Relaxed structures: Cmcm Fe3Al2Si4(001) on P63/mmc GaS(0001)

2 cells of Fe3Al2Si4(001) on 4 of GaS(0001), with [100] along [11-20]; the film is strained by +2.4% and −1.2% in the plane and +0.1% along its normal. The learned potential PET-MAD placed the film on the substrate, for up to three pairs of terminations. DFT then relaxed up to 6 Å on each side of the interface, with the rest of the substrate held and the rest of the film rigid, and the same atoms of each slab alone.

The interface (12 Al, 18 Fe, 24 Ga, 24 S and 24 Si atoms), relaxed in r2SCAN+rVV10:
102
Lattice="3.5784 0 0 0 12.3959 0 0 0 50.4" pbc="T T F"
S 0 2.069 7.226
S 1.789 5.168 7.226
S 0 8.267 7.226
S 1.789 11.366 7.226
Ga 1.789 1.036 8.307
Ga 0 4.135 8.307
Ga 1.789 7.234 8.307
Ga 0 10.333 8.307
Ga 1.791 1.032 10.752
Ga 0.002 4.131 10.752
Ga 1.791 7.23 10.752
Ga 0.002 10.329 10.752
S 0 2.066 11.829
S 1.789 5.165 11.829
S 0 8.264 11.829
S 1.789 11.363 11.829
S 1.789 1.033 14.98
S 0 4.132 14.98
S 1.789 7.231 14.98
S 0 10.33 14.98
Ga 0 2.066 16.053
Ga 1.789 5.165 16.053
Ga 0 8.264 16.053
Ga 1.789 11.363 16.053
Ga 0 2.066 18.491
Ga 1.789 5.165 18.491
Ga 0 8.264 18.491
Ga 1.789 11.363 18.491
S 1.789 1.033 19.564
S 0 4.132 19.564
S 1.789 7.231 19.564
S 0 10.33 19.564
S 0 2.066 22.715
S 1.789 5.165 22.715
S 0 8.264 22.715
S 1.789 11.363 22.715
Ga 1.771 1.042 23.817
Ga 0.012 4.125 23.759
Ga 1.808 7.239 23.817
Ga 3.567 10.322 23.759
Ga 0.049 3.983 26.182
Ga 3.538 10.181 26.182
Ga 1.538 1.087 26.273
Ga 2.051 7.285 26.273
S 1.904 5.138 27.216
S 1.684 11.336 27.216
S 3.283 2.063 27.515
S 0.307 8.262 27.515
Al 2.654 4.769 29.497
Al 0.937 10.967 29.497
Fe 2.804 2.216 29.629
Fe 0.787 8.414 29.629
Si 0.966 0.991 30.611
Si 2.626 7.189 30.612
Si 0.925 3.404 30.679
Si 2.666 9.602 30.679
Fe 0.858 5.776 30.907
Fe 2.734 11.974 30.907
Fe 2.7 2.076 32.099
Fe 0.892 8.274 32.099
Al 2.676 4.628 32.241
Al 0.916 10.826 32.241
Si 0.887 6.189 33.151
Si 2.705 12.387 33.151
Si 0.91 1.664 33.454
Si 2.682 7.862 33.454
Al 2.696 3.221 34.395
Al 0.897 9.419 34.395
Fe 2.682 5.795 34.61
Fe 0.91 11.993 34.61
Si 2.69 0.679 35.824
Fe 0.901 2.124 35.827
Si 0.903 4.5 35.828
Si 0.9 6.877 35.824
Fe 2.69 8.322 35.827
Si 2.692 10.698 35.828
Fe 2.693 5.763 37.069
Fe 0.903 11.961 37.069
Al 2.692 3.206 37.221
Al 0.903 9.404 37.221
Si 0.904 1.663 38.156
Si 2.694 7.861 38.156
Si 0.904 6.151 38.454
Si 2.693 12.349 38.454
Al 2.692 4.612 39.4
Al 0.903 10.81 39.4
Fe 2.692 2.054 39.539
Fe 0.903 8.252 39.539
Si 0.904 0.888 40.774
Si 0.9 3.328 40.801
Fe 0.905 5.716 40.78
Si 2.694 7.086 40.774
Si 2.689 9.526 40.801
Fe 2.694 11.914 40.78
Fe 2.689 2.046 41.968
Fe 0.9 8.244 41.968
Al 2.691 4.582 42.312
Al 0.902 10.78 42.312
Si 2.688 0.042 43.167
Si 0.898 2.025 43.214
Si 0.899 6.24 43.167
Si 2.687 8.223 43.214

The strained slab of Cmcm Fe3Al2Si4(001) alone (12 Al, 18 Fe and 24 Si atoms), relaxed in r2SCAN+rVV10:
54
Lattice="3.5784 0 0 0 12.3959 0 0 0 26.88" pbc="T T F"
Al 2.692 4.727 6.527
Al 0.902 10.925 6.527
Fe 2.692 2.252 6.809
Fe 0.902 8.45 6.809
Si 0.902 0.987 7.651
Si 2.692 7.185 7.651
Si 0.902 3.407 7.753
Si 2.692 9.605 7.753
Fe 0.902 5.794 7.932
Fe 2.692 11.992 7.932
Fe 2.692 2.111 9.176
Fe 0.902 8.309 9.176
Al 2.692 4.662 9.289
Al 0.902 10.86 9.289
Si 2.692 0.026 10.204
Si 0.902 6.224 10.204
Si 0.902 1.705 10.519
Si 2.692 7.903 10.519
Al 2.692 3.257 11.454
Al 0.903 9.455 11.454
Fe 2.691 5.827 11.66
Fe 0.902 12.025 11.659
Si 2.691 0.712 12.88
Fe 0.902 2.157 12.883
Si 0.904 4.533 12.884
Si 0.901 6.91 12.88
Fe 2.691 8.355 12.883
Si 2.693 10.731 12.884
Fe 2.694 5.796 14.125
Fe 0.904 11.994 14.125
Al 2.693 3.239 14.277
Al 0.904 9.437 14.277
Si 0.905 1.696 15.212
Si 2.695 7.894 15.212
Si 0.905 6.184 15.51
Si 2.694 12.382 15.51
Al 2.693 4.646 16.456
Al 0.904 10.843 16.456
Fe 2.693 2.087 16.595
Fe 0.904 8.285 16.595
Si 0.905 0.921 17.83
Fe 0.906 5.749 17.836
Si 2.695 7.119 17.83
Fe 2.695 11.947 17.836
Si 0.901 3.361 17.857
Si 2.69 9.559 17.857
Fe 2.69 2.079 19.024
Fe 0.901 8.277 19.024
Al 2.692 4.614 19.368
Al 0.903 10.812 19.368
Si 2.689 0.075 20.223
Si 0.9 6.273 20.223
Si 0.899 2.058 20.27
Si 2.688 8.256 20.27

The interface (12 Al, 18 Fe, 24 Ga, 24 S and 24 Si atoms), relaxed in r2SCAN+rVV10:
102
Lattice="3.5784 0 0 0 12.3959 0 0 0 50.4" pbc="T T F"
S 0 2.069 6.953
S 1.789 5.168 6.953
S 0 8.267 6.953
S 1.789 11.366 6.953
Ga 1.789 1.036 8.034
Ga 0 4.135 8.034
Ga 1.789 7.234 8.034
Ga 0 10.333 8.034
Ga 1.791 1.032 10.479
Ga 0.002 4.131 10.479
Ga 1.791 7.23 10.479
Ga 0.002 10.329 10.479
S 0 2.066 11.555
S 1.789 5.165 11.555
S 0 8.264 11.555
S 1.789 11.363 11.555
S 1.789 1.033 14.707
S 0 4.132 14.707
S 1.789 7.231 14.707
S 0 10.33 14.707
Ga 0 2.066 15.78
Ga 1.789 5.165 15.78
Ga 0 8.264 15.78
Ga 1.789 11.363 15.78
Ga 0 2.066 18.217
Ga 1.789 5.165 18.217
Ga 0 8.264 18.217
Ga 1.789 11.363 18.217
S 1.789 1.033 19.291
S 0 4.132 19.291
S 1.789 7.231 19.291
S 0 10.33 19.291
S 0 2.066 22.442
S 1.789 5.165 22.442
S 0 8.264 22.442
S 1.789 11.363 22.442
Ga 1.789 1.033 23.512
Ga 0 4.131 23.522
Ga 1.789 7.229 23.507
Ga 0 10.329 23.515
Ga 1.791 1.036 25.949
Ga 1.789 7.216 25.936
Ga 0.001 4.116 25.968
Ga 0 10.299 25.958
S 0.002 2.043 27.043
S 1.79 5.162 27.035
S 3.578 8.235 27.023
S 1.79 11.36 27.035
Si 0.052 5.726 29.977
Si 1.844 12.028 30.014
Si 1.843 3.807 30.123
Si 0.053 10.004 30.146
Al 1.842 8.342 30.944
Al 0.055 2.158 30.967
Fe 1.841 5.824 31.312
Fe 0.055 12.029 31.304
Si 1.844 0.901 32.49
Fe 1.843 3.29 32.528
Si 0.053 4.656 32.47
Si 0.053 7.097 32.461
Fe 0.054 9.493 32.522
Si 1.843 10.854 32.461
Fe 1.843 5.822 33.748
Fe 0.054 12.02 33.739
Al 0.054 2.192 33.889
Al 1.843 8.38 33.881
Si 1.843 3.729 34.824
Si 0.054 9.921 34.822
Si 0.054 5.428 35.15
Si 1.843 11.624 35.15
Al 0.055 0.787 36.093
Al 1.844 6.985 36.093
Fe 0.053 3.334 36.244
Fe 1.842 9.532 36.244
Si 1.845 2.078 37.488
Si 1.843 4.456 37.484
Fe 0.053 5.901 37.487
Si 0.056 8.276 37.488
Si 0.053 10.654 37.484
Fe 1.843 12.099 37.487
Fe 0.057 3.342 38.729
Fe 1.846 9.54 38.729
Al 0.056 0.784 38.881
Al 1.845 6.982 38.881
Si 0.056 5.456 39.815
Si 1.845 11.654 39.815
Si 1.846 3.753 40.134
Si 0.056 9.951 40.134
Al 0.057 2.19 41.027
Al 1.846 8.388 41.027
Fe 1.844 5.831 41.178
Fe 0.055 12.029 41.178
Fe 1.847 3.312 42.395
Fe 0.058 9.509 42.395
Si 1.846 0.908 42.499
Si 0.057 7.106 42.499
Si 0.058 4.674 42.773
Si 1.847 10.872 42.773
Fe 1.847 5.954 43.548
Fe 0.058 12.152 43.548
Al 0.056 2.213 43.761
Al 1.845 8.411 43.761

The strained slab of Cmcm Fe3Al2Si4(001) alone (12 Al, 18 Fe and 24 Si atoms), relaxed in r2SCAN+rVV10:
54
Lattice="3.5784 0 0 0 12.3959 0 0 0 26.88" pbc="T T F"
Si 0.057 5.604 6.515
Si 1.846 11.802 6.514
Si 1.847 3.683 6.603
Si 0.058 9.881 6.603
Al 0.058 2.026 7.457
Al 1.847 8.224 7.457
Fe 1.846 5.697 7.815
Fe 0.057 11.895 7.816
Si 1.847 0.776 8.961
Fe 1.847 3.167 9.02
Si 0.058 4.534 8.986
Si 0.058 6.974 8.96
Fe 0.058 9.365 9.02
Si 1.847 10.732 8.986
Fe 1.847 5.696 10.254
Fe 0.058 11.894 10.254
Al 0.058 2.055 10.383
Al 1.847 8.253 10.383
Si 1.846 3.598 11.322
Si 0.057 9.796 11.322
Si 0.058 5.298 11.652
Si 1.847 11.496 11.652
Al 0.058 0.658 12.596
Al 1.847 6.856 12.596
Fe 0.056 3.206 12.747
Fe 1.845 9.403 12.747
Si 1.848 1.95 13.992
Si 1.846 4.327 13.988
Fe 0.056 5.772 13.991
Si 0.059 8.148 13.992
Si 0.056 10.525 13.988
Fe 1.846 11.97 13.991
Fe 0.059 3.213 15.233
Fe 1.849 9.411 15.233
Al 0.059 0.656 15.385
Al 1.848 6.854 15.385
Si 0.059 5.327 16.319
Si 1.848 11.525 16.319
Si 1.848 3.624 16.637
Si 0.059 9.822 16.637
Al 0.06 2.061 17.531
Al 1.849 8.259 17.531
Fe 1.847 5.702 17.682
Fe 0.058 11.9 17.682
Fe 1.85 3.183 18.898
Fe 0.061 9.381 18.898
Si 1.849 0.779 19.003
Si 0.06 6.977 19.003
Si 0.061 4.545 19.277
Si 1.85 10.743 19.277
Fe 1.85 5.826 20.051
Fe 0.061 12.024 20.051
Al 0.059 2.084 20.264
Al 1.848 8.282 20.264

The interface (12 Al, 18 Fe, 24 Ga, 24 S and 24 Si atoms), relaxed in r2SCAN+rVV10:
102
Lattice="3.5784 0 0 0 12.3959 0 0 0 51.2" pbc="T T F"
S 0 2.069 6.886
S 1.789 5.168 6.886
S 0 8.267 6.886
S 1.789 11.366 6.886
Ga 1.789 1.036 7.966
Ga 0 4.135 7.966
Ga 1.789 7.234 7.966
Ga 0 10.333 7.966
Ga 1.791 1.032 10.412
Ga 0.002 4.131 10.412
Ga 1.791 7.23 10.412
Ga 0.002 10.329 10.412
S 0 2.066 11.488
S 1.789 5.165 11.488
S 0 8.264 11.488
S 1.789 11.363 11.488
S 1.789 1.033 14.639
S 0 4.132 14.639
S 1.789 7.231 14.639
S 0 10.33 14.639
Ga 0 2.066 15.713
Ga 1.789 5.165 15.713
Ga 0 8.264 15.713
Ga 1.789 11.363 15.713
Ga 0 2.066 18.15
Ga 1.789 5.165 18.15
Ga 0 8.264 18.15
Ga 1.789 11.363 18.15
S 1.789 1.033 19.223
S 0 4.132 19.223
S 1.789 7.231 19.223
S 0 10.33 19.223
S 0 2.066 22.374
S 1.789 5.165 22.374
S 0 8.264 22.374
S 1.789 11.363 22.374
Ga 1.789 1.037 23.444
Ga 0.002 4.129 23.438
Ga 1.789 7.232 23.448
Ga 3.576 10.326 23.433
Ga 1.784 1.04 25.877
Ga 0.016 4.115 25.864
Ga 1.793 7.228 25.884
Ga 3.56 10.302 25.855
S 1.808 5.149 26.927
S 1.769 11.348 26.905
S 3.576 2.062 26.964
S 0.002 8.258 26.967
Si 0.629 5.676 29.982
Si 2.465 11.874 29.991
Al 0.663 1.26 30.614
Al 2.43 7.463 30.616
Fe 0.65 3.754 31.164
Fe 2.443 9.953 31.171
Si 2.443 2.503 32.076
Si 2.437 4.937 32.109
Si 0.65 8.702 32.079
Si 0.656 11.135 32.118
Fe 2.446 0.131 32.286
Fe 0.647 6.329 32.282
Fe 0.651 3.835 33.528
Fe 2.442 10.031 33.533
Al 0.654 1.287 33.587
Al 2.439 7.485 33.587
Si 0.65 5.928 34.556
Si 2.442 12.127 34.558
Si 2.441 4.232 34.884
Si 0.653 10.43 34.887
Al 0.653 2.67 35.841
Al 2.442 8.868 35.841
Fe 0.651 0.123 35.992
Fe 2.44 6.321 35.992
Si 2.443 1.379 37.237
Fe 2.441 3.754 37.235
Si 0.651 5.199 37.232
Si 0.654 7.577 37.237
Fe 0.651 9.952 37.235
Si 2.441 11.397 37.232
Fe 0.654 0.115 38.477
Fe 2.444 6.313 38.477
Al 0.654 2.673 38.629
Al 2.443 8.87 38.629
Si 2.444 4.213 39.557
Si 0.655 10.411 39.557
Si 0.655 5.927 39.876
Si 2.444 12.125 39.876
Al 0.653 1.275 40.827
Al 2.443 7.473 40.827
Fe 0.654 3.827 40.922
Fe 2.443 10.025 40.922
Fe 2.442 0.148 42.169
Fe 0.653 6.346 42.169
Si 2.442 2.524 42.307
Si 2.443 4.941 42.325
Si 0.653 8.722 42.307
Si 0.654 11.139 42.325
Fe 0.654 3.768 43.31
Fe 2.444 9.966 43.31
Al 0.652 1.258 43.744
Al 2.441 7.456 43.744
Si 0.66 5.707 44.435
Si 2.449 11.905 44.435

The strained slab of Cmcm Fe3Al2Si4(001) alone (12 Al, 18 Fe and 24 Si atoms), relaxed in r2SCAN+rVV10:
54
Lattice="3.5784 0 0 0 12.3959 0 0 0 28" pbc="T T F"
Si 0.648 5.647 6.736
Si 2.438 11.845 6.736
Al 0.648 1.228 7.399
Al 2.437 7.426 7.399
Fe 0.648 3.724 7.929
Fe 2.437 9.922 7.929
Si 2.437 2.48 8.854
Si 2.437 4.91 8.869
Si 0.648 8.678 8.854
Si 0.648 11.108 8.869
Fe 2.437 0.101 9.042
Fe 0.648 6.299 9.042
Fe 0.648 3.807 10.291
Fe 2.437 10.005 10.291
Al 0.648 1.256 10.354
Al 2.437 7.453 10.354
Si 0.648 5.899 11.322
Si 2.437 12.097 11.322
Si 2.438 4.203 11.649
Si 0.648 10.401 11.649
Al 0.649 2.641 12.606
Al 2.438 8.839 12.606
Fe 0.647 0.094 12.757
Fe 2.437 6.292 12.757
Si 2.44 1.35 14.002
Fe 2.437 3.725 14
Si 0.648 5.17 13.997
Si 0.65 7.548 14.002
Fe 0.648 9.923 14
Si 2.437 11.368 13.997
Fe 0.651 0.086 15.242
Fe 2.44 6.284 15.242
Al 0.65 2.644 15.394
Al 2.439 8.841 15.394
Si 2.44 4.184 16.322
Si 0.651 10.382 16.322
Si 0.651 5.898 16.641
Si 2.44 12.096 16.641
Al 0.65 1.246 17.591
Al 2.439 7.444 17.591
Fe 0.65 3.798 17.687
Fe 2.439 9.996 17.687
Fe 2.438 0.119 18.934
Fe 0.649 6.317 18.934
Si 2.438 2.495 19.072
Si 2.439 4.912 19.09
Si 0.649 8.693 19.072
Si 0.65 11.11 19.09
Fe 0.651 3.739 20.075
Fe 2.44 9.937 20.075
Al 0.648 1.229 20.509
Al 2.438 7.427 20.509
Si 0.656 5.678 21.199
Si 2.445 11.877 21.199
